Relaxed structures from a DFT study of an O vacancy near the interface of amorphous Al2O3 on amorphous In3GaZn2O8

They can include metastable forms and reference structures, such as a clean host or a free molecule. Learned potentials proposed many of the starting structures, and made any amorphous part.

A reaction's end (Al52Ga10HIn30O157Zn20, charge +1), relaxed in r2SCAN:
270
Lattice="11 0 0 0 11 0 0 0 26.1985" pbc="T T T"
H 10.696 9.934 0.018
In 8.342 3.496 0.272
O 7.217 9.399 0.417
In 2.541 3.643 0.604
O 5.483 6.997 0.559
Zn 3.552 0.349 0.771
Zn 6.854 0.21 0.917
O 9.327 5.178 0.935
O 1.165 7.792 0.961
O 5.912 3.127 1.149
Ga 5.701 5.137 1.07
In 3.448 7.33 1.091
In 9.099 8.822 1.122
O 3.812 5.129 1.451
In 0.18 5.938 1.544
Zn 10.99 2.403 1.596
O 9.118 2.231 1.695
O 3.205 9.635 1.662
O 3.244 1.995 1.94
Zn 1.302 9.623 2.027
O 1.01 3.916 2.291
O 5.719 0.088 2.497
O 0.789 0.716 2.491
O 9.364 7.322 2.531
O 8.752 10.414 2.555
O 6.522 5.566 2.744
Zn 8.452 5.56 2.677
In 5.279 2.114 2.834
O 3.844 7.247 3.126
Zn 4.08 5.154 3.436
Ga 10.241 0.013 3.454
Ga 2.248 1.471 3.462
Zn 8.825 2.677 3.541
In 4.261 9.432 3.523
O 0.6 6.49 3.609
O 0.196 9.381 3.632
O 7.121 1.917 3.943
O 9.439 4.444 4.027
O 6.133 8.84 4.133
O 4.695 3.517 4.247
Ga 10.165 7.657 4.186
In 7.223 10.635 4.19
O 3.42 0.283 4.286
In 0.637 4.368 4.35
Zn 2.315 7.09 4.385
O 10.005 1.424 4.559
In 6.455 6.831 4.589
O 2.633 5.248 4.84
O 1.741 2.527 4.881
O 8.534 7.089 5.117
O 2.957 8.693 5.237
Zn 1.18 9.462 5.371
O 8.82 10.111 5.597
In 6.31 2.818 5.657
O 6.855 4.94 5.691
O 10.868 8.053 5.913
Zn 4.249 0.445 6.039
O 6.277 0.417 5.97
In 8.956 4.955 6.098
In 3.166 3.856 6.2
O 0.099 4.828 6.313
O 5.146 6.884 6.255
In 9.204 0.99 6.477
Zn 1.205 1.552 6.545
O 4.5 2.313 6.614
O 8.139 2.892 6.739
In 8.889 8.38 6.913
O 1.151 10.627 6.859
Zn 0.393 6.535 7.116
In 3.909 8.224 7.145
Zn 5.871 5.452 7.325
O 10.626 1.993 7.497
O 4.274 10.273 7.624
O 2.13 2.821 7.734
O 9.391 6.393 7.701
O 1.803 7.731 7.88
O 7.148 8.709 8.015
In 6.422 10.735 8
O 4.186 4.686 8.076
Ga 0.945 9.439 8.221
O 8.366 0.511 8.373
In 4.002 2.528 8.71
In 7.797 2.742 8.847
O 10.185 9.119 8.785
O 5.958 1.695 8.895
O 6.843 4.798 8.919
In 0.391 3.006 9.102
Zn 8.642 5.576 9.291
O 4.375 8.016 9.263
O 9.454 3.824 9.707
Zn 2.304 7.484 9.829
O 1.811 9.639 9.846
In 3.946 10.101 9.872
O 3.255 1.072 10.015
In 6.57 8.171 9.963
In 4.85 5.184 10.062
In 9.272 0.054 10.171
O 6.067 10.22 10.197
Ga 10.175 8.029 10.347
O 10.856 1.329 10.374
O 1.856 3.716 10.387
O 8.516 7.191 10.427
O 0.55 6.886 10.619
Zn 1.49 0.42 10.675
O 4.651 3.23 10.719
Zn 5.971 1.605 10.908
O 7.965 1.649 10.868
O 3.225 6.287 11.07
O 6.026 6.483 11.175
O 9.87 9.505 11.511
Ga 3.02 2.721 11.564
In 9.242 2.943 11.845
In 1.451 5.287 11.838
O 3.732 9.538 12.007
Zn 7.89 6.375 12.154
O 2.1 1.276 12.33
In 4.489 7.481 12.301
O 10.852 4.012 12.416
O 7.952 4.515 12.579
O 5.301 1.245 12.68
O 6.254 8.588 12.652
Zn 5.519 10.361 12.776
O 2.901 4.047 12.854
O 10.012 1.412 13.296
Ga 9.928 8.974 13.295
O 8.709 7.571 13.5
Ga 0.831 1.46 13.602
In 2.458 9.503 13.643
O 0.634 8.396 13.723
O 0.94 5.665 14.032
O 3.402 7.564 14.011
Al 10.955 4.242 14.14
Ga 5.887 2.077 14.184
O 5.682 3.922 14.242
Al 7.537 4.229 14.273
Zn 3.849 4.513 14.351
O 7.697 2.427 14.472
In 7.135 8.527 14.561
O 1.299 10.972 14.584
O 6.357 10.474 14.656
O 0.902 2.894 14.752
O 9.413 9.945 14.809
Al 0.764 7.107 14.938
O 9.433 4.53 14.987
In 9.149 1.105 15.214
O 7.273 5.729 15.335
O 3.061 9.425 15.731
O 10.218 7.276 15.847
Al 3.642 7.672 15.846
O 5.24 1.601 15.915
O 4.046 5.792 15.893
Al 8.971 5.996 15.921
O 5.619 7.712 15.933
O 1.922 6.923 16.232
Al 6.151 0.098 16.266
O 2.989 3.551 16.295
Al 9.769 8.98 16.291
Al 1.803 10.558 16.268
Al 5.769 5.879 16.375
Al 1.203 2.676 16.507
O 8.084 8.492 16.612
O 10.37 2.101 16.733
Al 2.375 5.224 16.682
O 7.827 0.433 16.796
O 2.025 1.174 16.899
Al 4.536 2.901 16.94
O 0.271 9.758 16.954
O 0.624 4.349 17.075
O 5.734 4.214 17.23
Al 9.771 3.626 17.443
O 5.502 9.895 17.382
O 8.883 5.201 17.506
Al 6.537 8.318 17.467
O 3.856 7.806 17.848
O 8.037 2.927 17.866
O 6.623 6.448 17.959
Al 7.271 4.508 18.113
O 2.577 10.305 18.244
Al 7.918 1.265 18.347
Al 4.083 9.464 18.316
O 4.194 2.054 18.438
O 2.535 5.354 18.44
Al 2.524 1.183 18.715
Al 0.821 9.682 18.688
O 1.415 2.628 18.838
Al 2.685 7.023 18.9
Al 1.093 4.435 19.082
O 6.475 0.643 19.189
O 1.311 8.057 19.173
O 6.831 8.609 19.227
O 10.173 3.569 19.264
O 10.151 9.163 19.319
O 9.315 0.953 19.405
O 0.026 5.814 19.508
O 0.775 0.276 19.594
Al 10.875 1.924 19.568
Al 7.22 6.883 19.665
Al 5.057 1.587 19.936
O 7.517 4.803 19.882
Al 10.657 7.509 19.934
Al 9.431 5.123 20.059
O 8.914 6.892 20.078
O 4.536 9.439 20.119
Al 6.395 10.054 20.278
Al 9.487 10.429 20.298
O 3.348 0.938 20.42
O 3.418 6.864 20.497
O 5.918 6.457 20.817
O 5.903 2.902 20.905
O 1.826 4.385 20.883
O 7.98 10.248 21.106
Al 4.822 7.837 21.201
O 0.414 2 21.32
Al 6.106 4.717 21.261
O 5.568 0.419 21.415
Al 0.968 0.287 21.475
Al 3.792 10.527 21.489
Al 2.948 5.562 21.574
O 2.067 9.892 21.558
O 0.149 7.52 21.657
O 9.751 4.835 21.819
O 10.426 10.489 21.778
O 6.168 8.803 21.928
Al 1.359 3.214 22.106
O 4.366 4.636 22.125
Al 6.419 1.789 22.232
Al 1.737 8.217 22.322
O 3.655 8.344 22.527
Al 7.556 9.512 22.644
O 8.127 2.165 22.726
Al 0.156 5.916 22.654
O 7.142 4.795 22.788
O 1.967 6.411 22.775
Al 8.7 3.901 22.898
O 2.789 2.535 22.959
O 3.969 10.945 23.322
O 1.087 0.529 23.433
O 0.686 4.209 23.353
Al 10.469 10.012 23.439
Al 4.16 3.523 23.496
O 8.998 8.913 23.512
O 5.564 2.421 23.657
O 7.037 10.942 23.667
Al 2.731 1.022 23.87
O 0.773 8.837 23.875
O 5.039 6.347 24.015
Al 4.184 7.812 24.097
Al 8.305 1.148 24.224
Al 6.582 5.679 24.239
O 10.34 6.278 24.224
Al 5.378 10.721 24.383
O 9.847 0.345 24.545
O 9.286 3.765 24.546
Al 9.234 7.53 24.631
O 5.366 9.004 24.727
O 7.548 7.07 24.86
Al 10.983 4.256 24.963
Al 0.548 0.918 25.183
O 4.025 3.448 25.271
O 2.951 7.996 25.317
Al 1.313 8.519 25.522
O 2.357 1.017 25.558
O 7.441 1.751 25.63
Al 5.666 2.579 25.584
O 6.589 4.523 25.577
O 5.149 0.735 25.82
O 0.282 2.562 25.799
Al 6.414 8.11 25.827
O 1.148 5.066 26.043
O 0.637 10.228 26.131

A reaction's end (Al52Ga10HIn30O157Zn20, charge +1), relaxed in r2SCAN:
270
Lattice="11 0 0 0 11 0 0 0 26.1985" pbc="T T T"
O 0.676 10.161 0.055
In 8.278 3.457 0.243
O 7.356 9.533 0.335
In 2.596 3.539 0.595
O 5.562 7.071 0.617
Zn 3.622 0.328 0.739
In 9.269 8.836 0.922
O 9.261 5.051 1.028
Ga 5.721 5.158 1.039
O 1.157 7.572 0.989
O 5.94 3.128 1.112
In 3.533 7.342 1.1
Zn 7.456 0.334 1.177
O 3.822 5.127 1.42
Zn 10.871 2.285 1.613
In 0.146 5.653 1.551
O 8.946 2.068 1.665
O 3.209 9.636 1.675
H 0.794 7.973 1.797
Zn 1.346 10.144 1.917
O 3.295 1.967 1.959
O 0.975 3.767 2.329
O 5.877 0.084 2.449
O 9.438 7.333 2.431
O 8.829 10.383 2.497
O 0.776 0.827 2.659
Zn 8.41 5.638 2.696
In 5.35 2.08 2.785
O 6.485 5.558 2.765
O 3.879 7.232 3.133
Zn 4.118 5.108 3.409
Ga 2.314 1.546 3.514
Zn 8.839 2.693 3.506
O 0.631 6.433 3.55
O 0.288 9.355 3.521
In 4.248 9.424 3.53
Ga 10.179 10.901 3.66
O 7.153 1.927 3.964
O 9.443 4.453 4.009
Ga 10.195 7.62 4.1
O 4.707 3.461 4.208
O 6.103 8.859 4.206
In 7.202 10.636 4.176
O 3.483 0.302 4.284
In 0.647 4.325 4.375
Zn 2.339 7.05 4.365
O 10.014 1.482 4.562
In 6.42 6.835 4.586
O 2.657 5.214 4.821
O 1.787 2.54 4.956
O 8.535 7.099 5.04
O 2.961 8.671 5.214
Zn 1.199 9.445 5.311
O 8.965 10.162 5.41
In 6.31 2.854 5.635
O 6.854 4.963 5.686
O 10.876 8.035 5.832
O 6.353 0.427 5.991
Zn 4.304 0.466 6.036
In 8.957 4.965 6.075
In 3.166 3.868 6.24
O 5.112 6.857 6.247
O 0.105 4.827 6.316
In 9.183 1.053 6.454
Zn 1.222 1.528 6.583
O 4.528 2.329 6.626
O 8.131 2.934 6.749
In 8.923 8.387 6.828
O 1.148 10.601 6.81
Zn 0.398 6.542 7.095
In 3.906 8.235 7.12
Zn 5.871 5.458 7.331
O 10.633 1.991 7.505
O 4.292 10.278 7.604
O 9.39 6.408 7.658
O 2.144 2.802 7.765
O 1.799 7.733 7.852
O 7.179 8.71 7.912
In 6.435 10.737 8.01
O 4.187 4.683 8.088
Ga 0.955 9.444 8.2
O 8.384 0.506 8.339
In 4.017 2.517 8.727
O 10.192 9.117 8.744
O 5.972 1.693 8.922
In 7.794 2.761 8.852
O 6.847 4.818 8.918
In 0.396 3.006 9.117
O 4.39 8.001 9.219
Zn 8.666 5.58 9.263
O 9.458 3.831 9.701
Zn 2.294 7.489 9.808
O 1.829 9.633 9.819
In 6.582 8.126 9.858
In 3.973 10.081 9.87
O 3.288 1.047 10.017
In 9.286 0.064 10.149
In 4.833 5.196 10.068
O 6.103 10.162 10.149
Ga 10.171 8.04 10.32
O 10.885 1.312 10.36
O 1.863 3.735 10.39
O 8.515 7.195 10.391
O 0.539 6.885 10.587
Zn 1.524 0.417 10.674
O 4.647 3.241 10.731
Zn 5.976 1.635 10.932
O 7.975 1.653 10.852
O 3.218 6.313 11.061
O 6.023 6.508 11.151
O 9.874 9.509 11.487
Ga 3.013 2.754 11.585
In 1.441 5.311 11.836
In 9.223 2.95 11.862
O 3.73 9.544 12.002
Zn 7.876 6.4 12.139
O 2.102 1.301 12.328
In 4.493 7.491 12.305
O 10.854 4.001 12.398
O 7.929 4.53 12.556
O 5.312 1.242 12.686
O 6.237 8.587 12.696
Zn 5.511 10.359 12.817
O 2.903 4.089 12.857
O 10.005 1.41 13.292
Ga 9.92 8.985 13.282
O 8.702 7.586 13.477
Ga 0.824 1.463 13.6
In 2.455 9.499 13.647
O 0.624 8.406 13.716
O 0.908 5.683 14.001
O 3.395 7.56 14.01
Al 10.945 4.248 14.122
Ga 5.885 2.081 14.197
O 5.674 3.926 14.233
Al 7.528 4.245 14.258
Zn 3.844 4.525 14.37
O 7.696 2.439 14.453
In 7.136 8.528 14.581
O 1.304 10.979 14.581
O 0.897 2.906 14.742
O 6.355 10.484 14.675
O 9.403 9.946 14.805
O 9.415 4.547 14.943
Al 0.746 7.112 14.93
In 9.132 1.106 15.215
O 7.262 5.742 15.329
O 3.045 9.42 15.73
O 10.198 7.278 15.838
O 5.233 1.607 15.921
O 4.039 5.796 15.908
Al 8.965 5.984 15.915
Al 3.63 7.669 15.853
O 5.608 7.716 15.946
O 1.905 6.912 16.219
Al 6.138 0.101 16.286
O 2.981 3.556 16.292
Al 9.758 8.983 16.293
Al 1.796 10.56 16.275
Al 5.765 5.885 16.385
Al 1.186 2.679 16.5
O 8.071 8.509 16.621
O 10.353 2.109 16.716
Al 2.361 5.223 16.697
O 7.816 0.44 16.804
O 2.007 1.18 16.901
Al 4.525 2.906 16.948
O 0.258 9.76 16.954
O 0.614 4.343 17.082
O 5.729 4.214 17.229
O 5.481 9.895 17.394
Al 9.76 3.61 17.475
O 8.872 5.183 17.491
Al 6.524 8.322 17.479
O 8.026 2.921 17.89
O 3.835 7.803 17.858
O 6.62 6.447 17.963
Al 7.262 4.506 18.122
O 2.562 10.305 18.236
Al 4.066 9.459 18.336
Al 7.907 1.258 18.364
O 4.178 2.057 18.44
O 2.522 5.352 18.453
Al 2.506 1.181 18.723
Al 0.804 9.679 18.693
O 1.398 2.622 18.855
Al 2.671 7.021 18.919
Al 1.082 4.428 19.101
O 6.456 0.64 19.191
O 1.292 8.052 19.165
O 6.809 8.607 19.236
O 10.162 3.556 19.285
O 10.136 9.155 19.322
O 9.307 0.944 19.416
O 0.008 5.805 19.511
O 0.768 0.263 19.61
Al 10.87 1.91 19.6
Al 7.203 6.882 19.679
Al 5.041 1.59 19.939
O 7.503 4.81 19.889
Al 10.648 7.502 19.946
Al 9.418 5.12 20.081
O 8.901 6.89 20.089
O 4.509 9.435 20.138
Al 6.367 10.05 20.286
Al 9.474 10.418 20.308
O 3.332 0.942 20.419
O 3.383 6.87 20.525
O 5.893 6.461 20.825
O 5.895 2.902 20.902
O 1.816 4.371 20.893
O 7.958 10.237 21.1
Al 4.787 7.833 21.24
O 0.416 1.972 21.344
Al 6.087 4.72 21.27
O 5.546 0.42 21.414
Al 0.959 0.26 21.513
Al 3.773 10.547 21.507
Al 2.924 5.557 21.595
O 2.064 9.872 21.572
O 0.152 7.499 21.663
O 9.734 4.819 21.83
O 10.412 10.473 21.788
O 6.132 8.802 21.945
Al 1.37 3.186 22.112
O 4.356 4.641 22.122
Al 6.414 1.782 22.228
Al 1.723 8.195 22.356
O 3.627 8.306 22.586
Al 7.537 9.495 22.637
O 8.121 2.153 22.716
Al 0.133 5.888 22.69
O 7.117 4.816 22.803
O 1.94 6.373 22.809
Al 8.667 3.902 22.906
O 2.797 2.532 22.98
O 3.941 10.948 23.336
O 0.66 4.145 23.361
Al 10.43 9.959 23.441
O 1.089 0.495 23.489
Al 4.171 3.532 23.497
O 8.976 8.873 23.459
O 5.577 2.441 23.643
O 7.009 10.924 23.645
Al 2.715 1.038 23.93
O 0.756 8.824 23.889
O 4.966 6.32 24.084
Al 8.299 1.105 24.203
Al 6.552 5.73 24.247
O 10.301 6.269 24.211
Al 4.13 7.799 24.174
Al 5.363 10.711 24.393
O 9.808 0.26 24.545
O 9.256 3.744 24.548
Al 9.218 7.521 24.614
O 7.507 7.133 24.835
O 5.303 9.008 24.804
Al 10.977 4.027 24.96
Al 0.51 0.75 25.27
O 4.058 3.459 25.269
O 2.861 7.968 25.392
O 2.325 1.126 25.628
O 7.426 1.728 25.591
Al 5.649 2.504 25.566
O 6.617 4.606 25.599
Al 1.226 8.601 25.573
O 5.068 0.771 25.75
O 0.099 2.392 25.839
Al 6.469 8.215 25.87
O 1.114 4.861 26.047

A reaction's end (Al52Ga10HIn30O157Zn20, charge +1), relaxed in r2SCAN:
270
Lattice="11 0 0 0 11 0 0 0 26.1985" pbc="T T T"
In 8.317 3.525 0.231
O 0.373 10.037 0.187
O 7.528 9.419 0.325
In 2.667 3.631 0.641
O 9.351 5.485 0.639
O 5.566 7.109 0.598
Zn 6.869 0.174 0.823
Zn 3.594 0.312 0.774
Ga 5.754 5.209 1.046
O 1.29 7.644 0.955
O 5.964 3.133 1.134
In 3.521 7.432 1.095
In 9.414 9.217 1.139
O 3.881 5.18 1.427
Zn 0.096 2.358 1.536
In 0.347 5.862 1.529
O 9.231 2.575 1.722
O 3.234 9.644 1.743
O 3.304 1.994 1.934
Zn 1.322 9.863 1.984
O 1.07 3.924 2.329
O 9.493 7.546 2.395
O 5.815 0.095 2.453
O 8.876 10.665 2.549
O 0.839 0.806 2.61
Zn 8.556 5.812 2.59
O 6.659 5.611 2.671
In 5.348 2.12 2.807
O 3.956 7.24 3.153
Zn 4.091 5.169 3.425
Ga 2.337 1.542 3.504
Zn 8.844 2.823 3.555
O 0.635 6.515 3.595
O 0.253 9.454 3.62
In 4.305 9.461 3.564
Ga 10.284 0.094 3.671
O 7.177 1.977 3.938
O 9.473 4.622 3.933
Ga 10.237 7.733 4.112
In 7.266 10.717 4.147
O 4.741 3.542 4.197
O 6.192 8.912 4.155
O 3.549 0.362 4.282
Zn 2.365 7.115 4.346
In 0.659 4.384 4.364
In 6.457 6.878 4.533
O 10.066 1.639 4.601
O 2.656 5.277 4.843
O 1.814 2.576 4.926
O 8.57 7.186 5.006
O 2.988 8.726 5.212
Zn 1.225 9.492 5.37
O 8.987 10.252 5.444
In 6.331 2.897 5.633
O 6.874 5.02 5.643
O 10.893 8.098 5.877
O 6.372 0.479 5.972
In 8.968 5.06 6.034
Zn 4.325 0.511 6.052
In 3.179 3.918 6.241
O 5.164 6.932 6.221
O 0.097 4.865 6.303
In 9.195 1.119 6.469
Zn 1.234 1.59 6.571
O 4.544 2.382 6.614
O 8.149 3 6.736
In 8.934 8.46 6.833
O 1.207 10.661 6.85
Zn 0.405 6.581 7.095
In 3.931 8.266 7.129
Zn 5.893 5.516 7.305
O 10.656 2.017 7.525
O 9.389 6.463 7.644
O 4.314 10.313 7.605
O 2.155 2.858 7.757
O 1.819 7.77 7.854
O 7.199 8.759 7.936
In 6.448 10.777 8.005
O 4.206 4.738 8.066
Ga 0.97 9.483 8.217
O 8.389 0.559 8.343
In 4.021 2.554 8.723
In 7.797 2.801 8.848
O 10.206 9.163 8.759
O 5.975 1.731 8.908
O 6.855 4.858 8.891
In 0.4 3.033 9.134
Zn 8.676 5.614 9.244
O 4.41 8.037 9.224
O 9.459 3.863 9.696
Zn 2.302 7.514 9.812
O 1.843 9.653 9.838
In 6.595 8.171 9.886
In 3.981 10.113 9.883
O 3.286 1.08 10.014
In 9.29 0.084 10.15
In 4.848 5.222 10.055
O 6.108 10.211 10.157
Ga 10.179 8.065 10.326
O 10.886 1.335 10.37
O 1.879 3.753 10.386
O 8.524 7.217 10.389
O 0.544 6.902 10.578
Zn 1.525 0.436 10.684
O 4.655 3.266 10.72
O 7.974 1.672 10.845
Zn 5.98 1.646 10.926
O 3.225 6.329 11.051
O 6.033 6.524 11.146
O 9.874 9.529 11.495
Ga 3.023 2.763 11.583
In 1.446 5.324 11.833
In 9.222 2.952 11.865
O 3.726 9.552 12.013
Zn 7.883 6.397 12.13
O 2.107 1.311 12.335
In 4.496 7.497 12.306
O 10.861 3.997 12.378
O 7.92 4.528 12.547
O 5.305 1.251 12.678
O 6.24 8.6 12.678
O 2.908 4.101 12.85
Zn 5.501 10.367 12.821
O 9.999 1.404 13.291
Ga 9.911 8.988 13.287
O 8.693 7.588 13.467
Ga 0.818 1.451 13.601
O 0.613 8.4 13.72
In 2.448 9.488 13.661
O 0.893 5.684 13.981
O 3.396 7.553 14.011
Al 10.941 4.241 14.104
Ga 5.875 2.076 14.199
O 5.668 3.92 14.23
Al 7.522 4.237 14.25
O 7.688 2.429 14.444
Zn 3.837 4.516 14.374
In 7.122 8.515 14.58
O 1.288 10.967 14.589
O 0.894 2.904 14.73
O 6.33 10.467 14.676
O 9.389 9.935 14.813
O 9.41 4.538 14.919
Al 0.724 7.101 14.928
In 9.114 1.09 15.213
O 7.259 5.726 15.328
O 3.014 9.393 15.747
O 10.177 7.263 15.839
O 5.219 1.591 15.918
O 4.028 5.776 15.914
Al 8.96 5.955 15.918
Al 3.611 7.642 15.86
O 5.593 7.691 15.945
O 1.884 6.878 16.21
Al 6.116 0.08 16.291
O 2.972 3.536 16.283
Al 9.733 8.967 16.304
Al 1.765 10.538 16.294
Al 5.758 5.859 16.383
Al 1.175 2.654 16.483
O 8.045 8.495 16.62
O 10.348 2.08 16.699
Al 2.346 5.196 16.699
O 7.797 0.415 16.799
O 2.012 1.166 16.892
Al 4.516 2.89 16.944
O 0.229 9.738 16.974
O 0.606 4.303 17.097
O 5.729 4.187 17.217
O 5.448 9.867 17.387
Al 9.757 3.567 17.489
O 8.873 5.144 17.488
Al 6.501 8.294 17.478
O 8.021 2.885 17.885
O 3.796 7.773 17.851
O 6.615 6.411 17.962
Al 7.259 4.471 18.118
O 2.513 10.291 18.241
Al 4.019 9.434 18.316
Al 7.883 1.223 18.369
O 4.172 2.062 18.445
O 2.506 5.317 18.45
Al 2.52 1.168 18.713
Al 0.764 9.641 18.724
O 1.371 2.556 18.872
Al 2.651 6.981 18.932
Al 1.087 4.373 19.119
O 6.42 0.612 19.171
O 1.279 8.02 19.205
O 6.777 8.563 19.232
O 10.154 3.514 19.294
O 10.098 9.093 19.338
O 9.273 0.905 19.424
Al 10.846 1.846 19.619
O 0.029 5.756 19.575
O 0.677 0.176 19.686
Al 7.192 6.846 19.681
Al 5.029 1.561 19.95
O 7.496 4.752 19.89
Al 10.632 7.46 19.987
Al 9.416 5.071 20.092
O 8.892 6.829 20.079
O 4.454 9.394 20.105
Al 6.326 10.013 20.269
Al 9.46 10.374 20.33
O 3.319 0.907 20.391
O 3.394 6.792 20.515
O 5.897 6.411 20.841
O 5.898 2.841 20.948
O 1.879 4.284 20.88
O 7.91 10.228 21.072
Al 4.765 7.79 21.208
Al 6.101 4.66 21.273
O 5.502 0.377 21.393
O 0.363 1.921 21.356
Al 3.735 10.506 21.481
Al 0.849 0.191 21.62
Al 2.937 5.501 21.614
O 2.027 9.85 21.622
O 0.109 7.47 21.722
O 9.74 4.787 21.846
O 6.071 8.803 21.89
O 10.334 10.351 21.867
Al 1.414 3.08 22.078
O 4.372 4.601 22.185
Al 6.445 1.667 22.253
Al 1.699 8.173 22.406
O 3.619 8.274 22.562
Al 7.476 9.467 22.611
O 8.156 2.117 22.714
Al 0.151 5.821 22.679
O 7.138 4.753 22.8
O 1.935 6.338 22.795
Al 8.69 3.838 22.897
O 2.833 2.419 22.962
O 0.729 4.064 23.305
O 3.943 10.888 23.34
O 1.052 0.539 23.463
Al 4.178 3.415 23.484
O 8.73 8.767 23.514
Al 10.195 9.65 23.471
O 6.973 0.009 23.563
O 5.605 2.366 23.674
Al 2.679 0.931 23.925
O 0.716 8.788 23.948
O 5.037 6.394 24.083
Al 4.222 7.887 24.146
Al 8.335 1.077 24.202
Al 6.551 5.661 24.212
O 10.453 5.98 24.311
Al 5.375 10.727 24.351
O 9.776 0.129 24.555
O 9.288 3.666 24.552
O 5.506 9.018 24.738
Al 0.054 4.043 24.903
O 7.608 6.866 25.016
Al 0.451 0.643 25.221
O 4.037 3.344 25.269
Al 9.29 6.587 25.38
O 2.988 8.195 25.351
O 6.569 4.488 25.549
O 2.295 0.721 25.61
O 7.489 1.698 25.641
Al 5.701 2.544 25.575
Al 1.275 8.577 25.609
O 5.175 0.702 25.827
O 0.235 2.346 25.763
Al 6.6 8.125 25.813
H 9.909 8.007 25.938
O 1.177 4.837 26.044
